Relaxed structures: Co6ZnGaSn4

In Co6ZnGaSn4, every Co atom was replaced by Mn, Ru or Rh. Each began in the structure of Co6ZnGaSn4, and the atoms and the lattice relaxed within its symmetry.

Mn6ZnGaSn4 (P6/mmm), spin-polarized, relaxed in r2SCAN (doubtful):
{"group": "P6/mmm", "cell": {"a": 5.372, "c": 9.305}, "sites": [["Ga", "1b", 0, 0, 0.5], ["Mn", "3f", 0, 0.5, 0], ["Mn", "3g", 0, 0.5, 0.5], ["Sn", "4h", "1/3", "2/3", 0.2498], ["Zn", "1a", 0, 0, 0]]}

Ru6ZnGaSn4 (P6/mmm), spin-polarized, unstable to distortion according to a learned potential, relaxed in r2SCAN (doubtful):
{"group": "P6/mmm", "cell": {"a": 5.42, "c": 8.969}, "sites": [["Ga", "1b", 0, 0, 0.5], ["Ru", "3f", 0, 0.5, 0], ["Ru", "3g", 0, 0.5, 0.5], ["Sn", "4h", "1/3", "2/3", 0.2495], ["Zn", "1a", 0, 0, 0]]}

Rh6ZnGaSn4 (P6/mmm), unstable to distortion according to a learned potential, relaxed in r2SCAN:
{"group": "P6/mmm", "cell": {"a": 5.498, "c": 8.592}, "sites": [["Ga", "1b", 0, 0, 0.5], ["Rh", "3f", 0, 0.5, 0], ["Rh", "3g", 0, 0.5, 0.5], ["Sn", "4h", "1/3", "2/3", 0.25], ["Zn", "1a", 0, 0, 0]]}

Rh6ZnGaSn4 (P6/mmm), unstable to distortion according to a learned potential, relaxed in HSE06:
{"group": "P6/mmm", "cell": {"a": 5.516, "c": 8.482}, "sites": [["Ga", "1b", 0, 0, 0.5], ["Rh", "3f", 0, 0.5, 0], ["Rh", "3g", 0, 0.5, 0.5], ["Sn", "4h", "1/3", "2/3", 0.2498], ["Zn", "1a", 0, 0, 0]]}

Rh6ZnGaSn4 (P6/mmm), held on the lattice of Co6ZnGaSn4, relaxed in PBEsol:
{"group": "P6/mmm", "cell": {"a": 5.089, "c": 8.418}, "sites": [["Ga", "1b", 0, 0, 0.5], ["Rh", "3f", 0, 0.5, 0], ["Rh", "3g", 0, 0.5, 0.5], ["Sn", "4h", "1/3", "2/3", 0.2502], ["Zn", "1a", 0, 0, 0]]}

Rh6ZnGaSn4 (P6/mmm), held on the lattice of Co6ZnGaSn4, relaxed in r2SCAN:
{"group": "P6/mmm", "cell": {"a": 5.1, "c": 8.755}, "sites": [["Ga", "1b", 0, 0, 0.5], ["Rh", "3f", 0, 0.5, 0], ["Rh", "3g", 0, 0.5, 0.5], ["Sn", "4h", "1/3", "2/3", 0.2504], ["Zn", "1a", 0, 0, 0]]}
